Relaxed structures: amorphous As37Ge13Sb8Te42

A learned potential made each cell by melting and quenching, and DFT then relaxed it at 0 K.

A cell of the glass, with its volume free (As36Ge13Sb8Te41), relaxed in r2SCAN+rVV10:
98
Lattice="14.4255 0 0 0 14.4255 0 0 0 14.4255" pbc="T T T"
Te 10.261 1.784 0.234
As 1.622 4.96 0.429
As 6.488 5.612 0.409
As 10.085 4.398 0.492
Ge 12.851 1.332 0.604
Te 13.474 13.085 0.629
Te 0.319 9.552 0.815
Te 10.859 9.346 0.921
Te 6.251 13.91 0.909
As 13.689 5.459 1.05
Sb 8.717 11.104 1.334
As 2.72 7.018 1.401
Te 2.623 1.018 1.513
As 8.133 4.754 2.067
Ge 1.516 3.248 2.237
Ge 12.716 10.704 2.313
Te 5.048 6.406 2.499
Te 10.098 13.117 2.82
As 7.741 2.433 2.88
Te 13.519 2.376 2.908
As 13.62 6.772 3.153
Te 2.397 11.569 3.217
Ge 0.785 13.826 3.27
Ge 1.618 6.628 3.559
Sb 4.593 0.231 3.717
As 5.404 2.887 3.688
Sb 8.233 8.045 3.82
As 7.289 11.842 4.108
Te 10.515 5.285 4.172
Te 2.155 4.265 4.551
Te 5.919 9.647 4.679
Ge 9.321 2.893 4.841
As 13.098 4.97 4.833
As 0.857 10.105 4.787
Te 10.54 9.23 5.03
Te 11.304 1.165 5.122
Te 2.189 0.636 5.369
Te 2.565 8.138 5.433
Sb 9.644 11.861 5.382
Te 13.326 12.829 5.384
Te 6.813 13.956 5.663
As 6.016 3.464 6.052
As 5.614 5.951 6.087
As 7.936 6.835 6.243
Te 13.665 6.786 6.74
As 8.084 2.318 6.957
Ge 1.482 11.151 6.951
As 0.698 13.465 7.106
As 6.481 8.696 7.199
Te 3.981 10.702 7.372
As 4.02 3.161 7.46
Te 0.052 2.432 7.625
As 10.941 4.238 7.592
Te 10.591 0.51 7.743
As 11.287 6.653 7.842
Te 7.797 10.82 7.989
Ge 5.789 12.716 7.996
As 4.048 0.805 8.173
Ge 8.611 4.266 8.528
Ge 5.339 6.164 8.6
Te 14.389 9.736 8.617
Sb 12.132 2.509 9.22
Ge 1.952 1.639 9.376
Te 3.317 7.553 9.495
As 4.988 3.921 9.618
Te 7.891 13.83 9.74
As 6.063 1.37 9.769
Te 7.482 7.062 9.807
As 13.946 13.44 9.938
Te 10.652 10.578 10.032
Te 11.888 7.132 10.323
Te 2.505 3.949 10.528
As 13.95 5.468 10.52
As 2.993 12.582 10.552
Ge 14.287 11.127 10.821
Te 8.775 2.783 10.907
As 4.666 9.389 10.854
As 1.433 0.009 11.179
Te 11.891 14.375 11.332
Sb 8.188 10.967 11.362
As 4.778 1.071 11.866
As 6.012 7.577 11.964
As 5.001 13.069 11.996
Te 0.984 7.055 12.078
As 12.323 10.27 12.057
Te 12.502 4.215 12.338
As 1.771 11.464 12.4
Te 8.925 5.095 12.563
As 3.065 9.369 12.765
Ge 11.838 12.468 13.057
Te 0.039 2.431 13.241
Te 8.132 8.619 13.177
Sb 6.833 1.687 13.447
Te 9.219 12.781 13.438
Sb 13.258 7.554 13.847
Te 4.938 3.657 14.035
As 4.027 12.907 14.273
Te 4.863 10.41 14.421

A cell of the glass, with its volume free (As38Ge13Sb8Te43), relaxed in r2SCAN+rVV10:
102
Lattice="14.6884 0 0 0 14.6884 0 0 0 14.6884" pbc="T T T"
Ge 12.274 4.17 0.047
Te 1.079 9.866 0.075
Sb 13.006 8.762 0.228
Te 8.87 12.499 0.53
As 1.745 7.438 0.838
Ge 11.285 13.43 0.786
Te 2.84 14.386 0.907
As 10.402 7.87 1.303
Te 9.925 5.32 1.456
Te 12.147 0.988 1.704
Te 4.155 11.969 1.766
Te 14.125 4.112 2.024
Te 5.684 6.837 2.004
As 7.841 2.386 2.239
As 6.561 0.237 2.265
As 3.558 8.388 2.328
Te 12.223 11.397 2.264
Te 3.493 3.287 2.8
As 9.16 9.162 3.018
As 14.31 12.771 3.092
Te 13.35 8.032 3.445
As 9.398 1.036 3.634
Ge 4.817 1.172 3.726
Sb 12.199 5.38 3.741
Ge 5.187 4.998 3.801
As 0.939 10.815 3.809
Te 2.036 7.057 3.977
As 5.999 10.242 3.992
Ge 2.985 12.214 4.073
As 7.271 3.791 4.224
As 8.25 7.26 4.335
As 2.703 14.671 4.293
As 7.642 12.065 4.538
As 14.341 1.184 4.697
As 10.561 2.957 4.749
Sb 11.212 9.375 4.824
As 1.4 3.982 5.237
As 13.776 13.547 5.422
Te 11.157 13.623 5.397
As 6.019 2.227 5.625
As 4.41 11.106 5.716
As 7.939 0.722 5.79
As 4.565 6.317 5.84
As 6.946 8.798 5.8
Te 10.281 6.914 6.02
As 2.207 8.705 6.047
As 0.12 10.116 6.05
As 5.887 13.091 6.036
As 12.475 2.068 6.075
Te 13.613 4.573 6.309
As 8.592 10.584 6.372
As 0.936 1.979 6.704
Te 3.037 0.431 6.847
Te 9.33 2.56 7.064
As 2.93 4.873 7.053
Te 6.626 5.542 7.443
As 1.201 11.886 7.46
Te 1.317 6.874 7.717
Ge 7.009 11.821 7.826
Ge 11.154 13.927 8.146
As 4.454 9.12 8.28
Te 12.004 11.358 8.558
Te 13.968 0.282 8.887
Te 8.037 7.747 8.912
Ge 2.465 10.479 9.01
Te 8.407 13.718 9.012
Te 12.501 7.302 9.196
As 14.317 12.342 9.46
As 5.981 10.536 9.674
Te 11.27 3.65 10.033
Te 0.768 4.339 10.041
Te 7.451 3.683 10.115
Te 4.228 7.41 10.273
Te 3.952 12.175 10.327
Ge 10.356 8.092 10.529
Te 4.489 1.123 10.583
Ge 0.256 1.896 10.801
Ge 13.135 5.344 10.804
Te 0.866 9.366 10.794
Sb 4.741 3.875 11.029
Te 9.355 12.049 11.067
Sb 6.967 6.774 11.481
Sb 11.271 1.236 11.604
Ge 2.258 1.043 11.905
Te 1.24 13.401 12.313
As 7.468 2.233 12.447
Te 9.797 6.123 12.351
Sb 3.159 9.168 12.395
Te 11.264 9.803 12.676
As 13.483 2.185 12.776
As 8.274 13.623 12.936
Te 12.478 13.159 13.175
Te 13.646 6.189 13.348
Te 6.995 9.097 13.255
Te 5.805 12.85 13.332
Te 3.017 6.549 13.391
Te 6.066 4.151 13.606
Te 9.703 2.267 13.798
Ge 9.38 8.29 13.792
Te 2.147 2.465 14.035
As 14.288 0.177 14.057
Sb 5.268 0.677 14.611

A cell of the glass, with its volume free (As36Ge13Sb8Te41), relaxed in r2SCAN+rVV10:
98
Lattice="14.3984 0 0 0 14.3984 0 0 0 14.3984" pbc="T T T"
As 6.681 0.382 0.011
Sb 7.154 5.963 0.387
As 2.495 14.234 0.422
As 9.208 2.785 0.793
As 2.863 5.59 0.842
Te 4.005 8.784 0.755
As 5.539 2.369 1.014
As 1.62 3.412 0.952
As 0.162 0.362 1.099
Te 13.875 12.196 1.142
Ge 9.592 13.313 1.056
Te 12.46 8.345 1.31
As 9.705 10.895 1.5
Te 9.898 5.097 1.825
As 7.378 13.729 2.148
Te 11.474 0.339 2.337
As 5.775 8.113 2.589
Sb 12.477 3.693 2.843
Te 5.586 5.484 2.769
As 2.241 8.944 2.887
Ge 1.884 6.451 3.001
As 11.431 11.301 3.207
As 2.918 11.974 3.205
Ge 0.758 0.412 3.539
Te 13.703 6.218 3.509
Te 7.876 1.4 3.636
As 11.494 8.877 3.736
As 5.151 11.158 3.784
Te 3.329 0.086 3.925
Te 8.88 8.4 3.895
As 4.262 8.89 4.415
Ge 10.06 0.21 4.532
As 10.432 3.631 4.694
Te 0.21 2.651 4.813
Te 9.658 12.058 5.066
Te 14.02 12.956 5.051
Te 0.56 9.222 5.347
Te 2.983 5.801 5.367
Ge 1.834 11.56 5.416
Te 5.007 2.819 5.527
As 7.252 4.228 5.88
Te 11.309 5.76 5.946
Ge 5.33 11.679 6.189
As 10.781 1.732 6.309
Sb 9.288 7.642 6.605
Te 6.557 14.037 6.686
Sb 13.316 1.153 6.969
As 2.121 7.771 6.971
Te 11.628 9.412 7.129
As 7.187 10.3 7.075
Te 6.207 6.295 7.217
As 0.213 6.258 7.473
As 3.23 11.4 7.508
As 4.515 3.061 8.092
Te 8.196 3.071 8.083
As 8.102 12.364 8.167
Te 1.876 2.874 8.25
Te 12.733 3.604 8.423
Ge 5.041 0.682 8.647
Te 2.721 13.738 8.623
Te 14.094 11.839 8.828
Te 12.854 7.702 8.94
Te 5.93 9.451 9.181
Te 11.049 14.224 9.183
Ge 6.99 4.992 9.423
As 1.142 5.095 9.539
Te 3.365 6.485 9.676
Sb 1.01 9.566 9.894
Te 8.8 6.777 10.117
As 6.599 12.233 10.138
Ge 12.037 1.994 10.319
Te 10.215 10.264 10.458
Te 6.818 0.54 10.565
Ge 4.95 4.775 11.028
Sb 12.59 12.71 11.124
Te 3.507 10.114 11.51
Te 14.016 0.846 11.557
Te 3.451 2.621 11.602
As 10.333 3.283 11.558
Sb 4.007 12.906 11.658
Ge 8.425 11.705 11.772
As 11.767 5.306 11.866
Te 13.886 9.691 12.255
As 9.624 6.402 12.569
Te 5.214 6.646 12.784
Ge 9.884 8.91 12.758
As 1.578 13.196 12.798
Te 9.674 13.852 12.861
As 0.403 3.885 13.202
Te 7.473 9.843 13.324
Te 1.019 6.461 13.516
As 11.182 2.328 13.659
As 7.153 3.494 13.793
Sb 1.516 10.78 13.931
As 12.535 4.416 14.101
Ge 3.382 2.124 14.195
As 11.373 10.284 14.212
Te 5.324 12.528 14.22

A cell of the glass, with its volume free (As38Ge13Sb8Te43), relaxed in r2SCAN+rVV10:
102
Lattice="14.6485 0 0 0 14.6485 0 0 0 14.6485" pbc="T T T"
As 0.59 12.626 0.09
Te 14.196 6.517 0.325
Te 4.245 12.335 0.345
As 7.349 13.749 0.385
Te 10.663 8.414 0.469
Te 2.833 8.718 0.644
Ge 12.075 11.558 0.778
Te 13.105 13.969 0.888
Sb 11.544 5.743 1.03
Te 8.944 1.072 1.233
Te 6.9 9.698 1.168
Ge 0.408 3.968 1.261
Te 3.17 5.36 1.342
Te 2.231 0.999 1.477
Ge 4.054 2.91 1.492
Te 7.999 5.654 1.549
Sb 0.254 9.236 1.783
As 8.235 11.913 1.842
Te 12.499 2.843 1.937
As 5.405 14.195 1.857
Ge 8.796 8.15 2.409
Sb 4.236 10.611 2.597
Te 1.557 11.848 3.136
Te 12.28 10.798 3.331
Te 5.451 2.748 3.723
Ge 6.571 5.13 3.676
Te 12.242 6.633 3.844
Te 6.13 12.628 3.824
Te 8.318 0.944 3.969
As 5.047 7.074 3.992
Te 10.729 14.099 4.042
As 1.444 2.817 4.33
As 14.424 0.995 4.408
Ge 10.645 8.914 4.547
As 12.574 2.809 4.571
Te 0.966 7.986 4.826
As 14.365 4.439 5.153
As 10.77 5.05 5.275
As 3.873 5.551 5.571
As 8.752 6.936 5.743
Sb 1.317 10.697 5.683
Te 3.616 0.104 5.88
As 7.629 4.721 5.874
As 6.396 7.986 5.91
Te 8.594 10.851 5.944
Ge 10.408 12.736 6.205
Te 4.092 10.362 6.29
As 12.622 11.672 6.494
As 2.211 2.244 6.631
As 0.321 0.63 6.798
As 2.085 6.71 6.841
As 12.107 9.311 6.759
Te 9.512 2.132 7.109
As 5.799 5.919 7.146
As 12.933 1.914 7.456
As 13.993 4.112 7.56
Te 11.499 5.676 7.73
Ge 9.886 9.496 7.883
Ge 3.019 8.695 8.034
Ge 9.848 14.323 8.037
As 4.014 13.454 8.123
As 8.977 7.238 8.151
Te 7.297 13.913 8.268
Te 5.548 2.846 8.387
Sb 14.254 7.691 8.725
As 1.036 9.98 8.864
Te 13.1 12.526 9.05
As 1.759 13.397 9.232
Ge 4.395 0.781 9.528
As 2.993 5.429 9.649
As 9.523 2.609 9.666
Te 4.703 7.535 9.743
Te 5.547 10.849 9.864
Te 1.859 1.32 9.972
Te 9.623 11.057 9.974
Te 12.899 1.391 10.163
As 11.152 13.964 10.171
As 8.443 4.678 10.357
As 7.142 2.617 10.47
As 7.155 12.791 10.603
Te 12.446 8.443 10.828
Te 0.933 6.392 10.913
As 0.992 10.259 11.312
As 13.223 10.901 11.271
As 2.34 12.394 11.466
Te 4.094 4.133 11.691
Te 5.367 14.506 11.771
Te 7.831 7.92 12.13
Te 3.628 8.36 12.406
Ge 10.044 9.473 12.419
Te 11.637 4.871 12.538
As 0.52 13.739 12.544
Sb 5.996 10.006 12.555
As 9.092 4.063 12.718
Te 9.504 1.457 12.767
Ge 12.337 2.282 12.87
Sb 2.194 1.121 13.22
Te 0.415 3.386 13.241
Sb 5.13 5.64 13.847
Te 9.84 11.869 14.009
Te 5.806 2.839 14.212
As 13.982 10.51 14.237

A cell of the glass, with its volume free (As36Ge13Sb8Te41), relaxed in r2SCAN+rVV10:
98
Lattice="14.577 0 0 0 14.577 0 0 0 14.577" pbc="T T T"
As 11.986 4.142 0.088
Ge 4.373 0.822 0.211
As 10.874 9.525 0.243
Sb 0.272 10.066 0.471
As 5.234 3.092 0.715
Te 8.5 2.324 1.248
As 10.722 5.952 1.192
Te 2.819 4.037 1.346
As 12.851 8.549 1.381
Ge 8.519 4.935 1.456
Te 14.048 4.992 1.468
Te 2.202 8.259 1.512
As 11.703 14.506 1.528
Ge 11.076 2.358 1.619
Te 4.956 10.69 1.666
As 9.018 12.296 1.812
Ge 6.542 12.752 1.83
As 3.305 14.445 2.235
Te 5.563 6.584 2.572
Te 8.467 9.16 2.829
Ge 2.529 2.058 3.157
As 9.945 14.107 3.286
Te 5.606 0.029 3.444
As 0.193 11.69 3.544
As 11.978 9.366 3.6
Te 0.038 1.508 3.747
As 7.551 5.253 3.679
Ge 3.241 5.566 3.681
Ge 13.601 3.901 3.807
Sb 5.857 9.38 4.049
Te 11.1 3.209 4.083
As 2.561 12.042 4.32
As 11.427 7.051 4.516
Ge 8.922 7.206 4.475
As 14.285 9.444 4.521
Te 3.99 3.238 4.978
Te 10.952 12.404 5.034
Te 14.567 5.656 5.385
Te 7 11.559 5.597
Sb 13.715 12.998 5.673
Te 3.026 9.883 5.781
Te 2.38 14.066 6.034
As 7.635 7.75 6.562
As 8.598 14.388 6.616
Te 13.66 10.428 6.942
Te 4.079 6.829 6.956
Sb 11.909 7.525 7.117
Sb 4.786 11.572 7.346
Sb 2.086 4.59 7.44
Te 11.229 4.733 7.443
Te 6.557 1.347 7.525
As 10.411 1.271 7.541
Te 6.822 5.36 7.57
Te 0.053 2.244 8.026
Te 9.523 8.704 8.023
As 11.268 13.743 8.444
As 8.986 12.761 8.513
As 8.988 4.42 8.837
As 6.25 9.881 8.9
As 14.368 13.135 9.001
Te 2.339 13.553 8.994
Te 3.925 3.287 9.328
Ge 4.585 8.072 9.251
Ge 8.931 1.788 9.452
Te 0.571 6.144 9.463
Te 5.807 14.101 9.524
Sb 13.205 4.047 9.791
Te 2.381 9.322 9.774
As 1.843 1.931 10.074
Te 11.87 10.552 10.25
As 8.223 14.046 10.434
As 14.406 11.201 10.592
As 13.916 0.071 10.922
As 5.395 6.421 10.944
As 11.516 14.139 10.906
Ge 8.973 5.694 10.954
As 7.546 7.693 11.123
Te 5.851 11.028 11.263
Te 10.822 2.052 11.404
Te 11.346 6.635 11.521
Te 6.793 2.48 11.856
Te 0.805 3.991 11.851
Te 2.372 13.026 12.061
Sb 3.297 10.099 12.287
As 14.396 12.787 12.522
As 3.34 1.42 12.619
As 8.616 4.112 12.824
Te 14.525 8.423 12.761
Te 11.027 11.266 12.839
As 4.638 3.609 12.914
Te 4.284 7.456 13.138
As 7.783 7.794 13.582
Te 0.997 1.806 13.738
Ge 10.225 7.403 13.796
Ge 1.672 6.624 13.902
Te 6.12 13.666 13.971
As 7.04 5.516 14.143
Te 9.714 13.956 14.428

A cell of the glass, with its volume free (As38Ge13Sb8Te43), relaxed in r2SCAN+rVV10:
102
Lattice="14.7463 0 0 0 14.7463 0 0 0 14.7463" pbc="T T T"
Te 2.218 3.679 0.026
Sb 3.765 11.687 0.045
Te 2.115 7.78 0.347
As 11.135 10.225 0.37
Ge 7.3 10.602 0.602
Sb 8.313 3.676 0.789
As 0.069 0.23 0.854
Sb 11.276 4.329 0.851
Te 12.015 14.534 0.861
As 2.898 1.322 1.085
Te 5.163 6.176 1.4
Te 5.979 12.709 1.417
Te 8.421 0.996 1.798
As 0.356 6.45 1.793
As 13.601 8.395 1.893
As 7.842 8.69 2.076
Te 13.581 3.083 2.227
Te 13.4 12.061 2.214
As 4.741 2.549 2.352
Ge 10.197 9.228 2.413
Te 2.362 10.816 2.448
As 11.525 7.159 2.54
Te 6.899 4.685 3.011
Te 9.453 12.637 3.128
As 0.045 14.153 3.199
As 2.399 13.32 3.282
Sb 3.026 4.203 3.648
As 11.68 1.911 3.691
As 5.269 0.617 3.77
Te 1.099 2.211 4.119
Te 10.151 4.022 4.186
As 7.585 1.366 4.268
As 13.762 9.09 4.285
As 10.465 10.591 4.467
As 13.407 5.344 4.723
As 1.2 8.039 4.766
As 12.059 7.397 4.956
Ge 8.086 13.761 5.069
As 8.236 9.882 5.352
Te 5.848 12.396 5.459
As 2.521 12.84 5.719
Te 4.818 8.123 5.837
Ge 4.486 1.222 6.02
Te 12.499 1.657 6.215
Te 4.268 3.828 6.201
Ge 11.819 4.188 6.242
Te 0.617 5.967 6.289
As 2.122 0.485 6.385
Te 8.97 7.545 6.413
Te 0.127 11.784 6.428
Ge 1.282 9.432 6.82
As 3.659 10.043 7.227
Te 9.577 13.548 7.21
Ge 8.769 11.063 7.501
Te 8.192 3.227 7.616
Ge 6.635 7.485 7.653
As 5.075 12.677 8.092
Sb 5.676 0.533 8.405
Te 11.407 5.516 8.51
Te 3.236 6.435 8.717
Te 14.492 8.347 8.664
Te 10.478 9.519 8.747
Sb 6.224 4.988 8.783
Te 2.894 0.693 8.958
Te 0.292 3.5 9.067
As 6.948 11.367 9.137
Ge 3.945 8.891 9.388
Te 0.731 12.596 9.367
Ge 9.885 3.597 9.533
As 6.399 8.949 9.684
Te 11.566 1.614 9.752
Ge 0.343 10.195 10.402
Sb 1.791 5.172 10.786
Te 10.896 11.385 10.794
Ge 13.207 3.331 10.937
Te 3.964 3.373 11.031
Te 7.552 6.055 11.121
Te 4.631 13.446 11.114
Te 2.739 9.795 11.475
Te 12.248 5.678 11.576
As 6.993 2.227 11.728
As 8.863 3.929 11.837
Sb 7.088 12.506 11.817
As 13.659 14.701 11.808
Te 8.574 0.147 12.12
Te 1.33 13.674 12.063
As 9.243 9.987 12.313
As 2.45 1.946 12.627
Te 13.805 9.635 12.647
As 0.647 7.544 12.882
As 13.957 2.121 13.008
As 12.711 13.086 13.48
As 10.637 8.317 13.634
As 4.29 0.762 13.846
Te 11.364 2.1 13.794
Ge 4.563 4.766 13.783
Te 5.42 9.567 13.832
As 5.995 2.62 14.064
Te 13.685 5.86 14.179
As 9.273 11.577 14.213
Te 8.323 7.356 14.625
As 0.093 12.55 14.652
